Relaxed surfaces of MoAsSe3Cu3 (R3m)

Miller indices refer to the conventional cell with roughly a = 7.9 Å, c = 9.7 Å. A slab's termination, or an adsorbate's site, needn't be the most stable one. Unless it was free, the lattice is the bulk crystal's, which may come from another functional.

A (10-11) slab (3 As, 9 Cu, 3 Mo and 9 Se atoms), relaxed in r2SCAN with the first 8 atoms held:
24
Lattice="5.5858 0 0 -0.0291 5.5857 0 0 0 29.9274" pbc="T T F"
Se 1.339 1.446 12.876
Se 4.118 4.239 12.876
Cu 2.748 0.059 14.274
Mo 5.524 0.061 14.276
Cu 5.511 2.837 14.274
As 4.142 1.436 15.643
Se 1.31 4.254 15.667
Cu 5.511 0.074 17.052
Se 1.335 1.388 7.328
Se 4.176 4.243 7.328
Cu 2.77 0.041 8.7
Mo 5.551 0.035 8.703
Cu 5.53 2.816 8.7
As 4.159 1.419 10.08
Se 1.339 4.224 10.11
Cu 5.534 0.051 11.469
Se 1.318 1.471 18.467
Se 4.092 4.26 18.467
Mo 5.512 0.073 19.843
Cu 2.734 0.087 19.877
Cu 5.483 2.851 19.877
As 4.103 1.475 21.26
Se 1.323 4.241 21.273
Cu 5.509 0.076 22.422

A (11-20) slab (3 As, 9 Cu, 3 Mo and 9 Se atoms), relaxed in r2SCAN:
24
Lattice="5.5858 0 0 0.0583 7.9198 0 0 0 26.3969" pbc="T T F"
Se 4.177 0.025 7.294
Cu 5.476 1.911 7.584
Se 1.44 5.972 9.243
Cu 2.786 0.021 9.267
As 1.418 1.981 9.307
Mo 0.072 7.906 9.258
Cu 5.592 1.955 11.228
Se 4.232 3.96 11.23
Cu 0.086 5.933 11.228
Se 4.258 7.9 11.234
Se 1.416 1.976 13.198
Mo 0.046 3.968 13.198
Cu 2.822 3.952 13.198
As 1.437 5.899 13.198
Cu 5.592 1.955 15.169
Se 4.232 3.96 15.167
Cu 0.086 5.933 15.169
Se 4.258 7.9 15.163
Cu 2.786 0.021 17.13
As 1.418 1.981 17.09
Mo 0.072 7.906 17.139
Se 1.44 5.972 17.154
Cu 5.476 1.911 18.813
Se 4.177 0.025 19.103

A (10-11) slab (6 As, 18 Cu, 6 Mo and 18 Se atoms), relaxed in r2SCAN with the first 18 atoms held:
48
Lattice="7.92 0 0 0 7.8788 0 0 0 31.3368" pbc="T T F"
Cu 0.023 0 12.876
Cu 3.983 3.939 12.876
Se 0.029 1.969 14.285
Se 3.989 1.97 14.285
Se 0.029 5.91 14.285
Se 3.989 5.908 14.285
Mo 0.046 0 15.685
Cu 2.013 1.959 15.683
Cu 5.973 1.98 15.683
Mo 4.006 3.939 15.685
Cu 2.013 5.92 15.683
Cu 5.973 5.898 15.683
As 1.995 0 17.053
Se 5.991 0 17.077
Se 2.031 3.939 17.077
As 5.955 3.939 17.053
Cu 0.064 0 18.461
Cu 4.024 3.939 18.461
Cu 3.863 3.939 7.573
Se 3.939 1.931 8.706
Se 7.905 1.954 8.703
Se 3.939 5.947 8.706
Se 7.905 5.925 8.703
Mo 0.005 0 10.067
Cu 1.939 1.972 10.103
Cu 5.959 1.996 10.101
Mo 3.972 3.939 10.142
Cu 1.939 5.906 10.103
Cu 5.959 5.883 10.101
As 1.951 0 11.46
Se 5.947 0 11.479
Se 1.993 3.939 11.507
As 5.921 3.939 11.488
Se 0.077 1.98 19.86
Se 4.025 1.964 19.871
Se 0.077 5.899 19.86
Se 4.025 5.915 19.871
Mo 0.083 0 21.229
Cu 2.041 1.995 21.284
Cu 6.029 2.014 21.251
Mo 4.057 3.939 21.291
Cu 2.041 5.884 21.284
Cu 6.029 5.865 21.251
As 2.065 0 22.619
Se 5.985 0 22.632
Se 2.135 3.939 22.701
As 5.945 3.939 22.661
Cu 0.079 0 23.786

A (02-21) slab (4 As, 12 Cu, 4 Mo and 12 Se atoms), relaxed in r2SCAN with the first 16 atoms held:
32
Lattice="7.92 0 0 -4.0011 6.835 0 0 0 25.8552" pbc="T T F"
Mo -0.046 4.567 10.509
Se -0.029 2.288 11.311
Se 3.931 2.287 11.313
As -1.995 5.685 11.297
Se 1.929 5.704 11.311
Cu 3.937 0.001 12.109
Cu 1.947 3.424 12.127
Cu 5.907 3.437 12.109
Mo 3.914 2.297 13.729
Se 3.931 0.018 14.531
Se 7.891 0.017 14.532
As 1.965 3.414 14.517
Se 5.889 3.434 14.531
Cu 1.947 1.166 15.329
Cu 5.907 1.154 15.346
Cu 3.896 4.565 15.329
Mo 7.916 0.002 7.325
Se 1.948 1.114 8.031
Se 3.942 4.591 8.031
As 6.024 1.087 8.097
Se -0.024 4.555 8.096
Cu 0.013 2.261 8.899
Cu -2.023 5.701 8.91
Cu 1.974 5.681 8.899
Mo 7.873 0.027 16.951
As 5.911 1.152 17.743
Se 1.93 1.171 17.752
Se 3.883 4.578 17.752
Cu -0.068 2.439 18.17
Cu -1.953 5.661 18.179
Cu 1.78 5.662 18.17
Se -0.086 4.59 18.992

A (10-10) slab (5 As, 15 Cu, 5 Mo and 15 Se atoms), relaxed in r2SCAN with the first 16 atoms held:
40
Lattice="7.8788 0 0 0 9.7252 0 0 0 24.8145" pbc="T T F"
Cu 0 1.615 10.689
Mo 3.939 6.489 10.701
Se 0 8.913 10.7
As 3.939 8.87 10.701
Se 1.969 2.43 11.839
Se 5.91 2.43 11.839
Cu 1.959 4.856 11.845
Cu 5.92 4.856 11.845
Mo 0 3.247 12.976
As 0 5.628 12.976
Se 3.939 5.671 12.975
Cu 3.939 8.098 12.963
Cu 1.98 1.615 14.119
Cu 5.898 1.615 14.119
Se 1.97 8.913 14.113
Se 5.908 8.913 14.113
Se 3.939 2.942 7.174
Se 1.98 9.012 7.338
Se 5.898 9.012 7.338
Cu 2.135 1.607 7.716
Cu 5.743 1.607 7.716
Mo 0 0.024 8.418
As 0 2.426 8.44
Cu 3.939 4.638 8.714
Se 1.983 5.651 9.554
Se 5.896 5.651 9.554
Cu 1.986 8.109 9.555
Cu 5.892 8.109 9.555
As 3.939 2.42 15.211
Cu 0 4.873 15.237
Mo 3.939 9.712 15.24
Se 0 2.431 15.255
Cu 1.95 8.088 16.383
Cu 5.929 8.088 16.383
Se 1.944 5.669 16.459
Se 5.935 5.669 16.459
Cu 3.939 1.484 17.315
Mo 0 6.514 17.488
As 0 8.83 17.542
Se 3.939 8.891 17.554
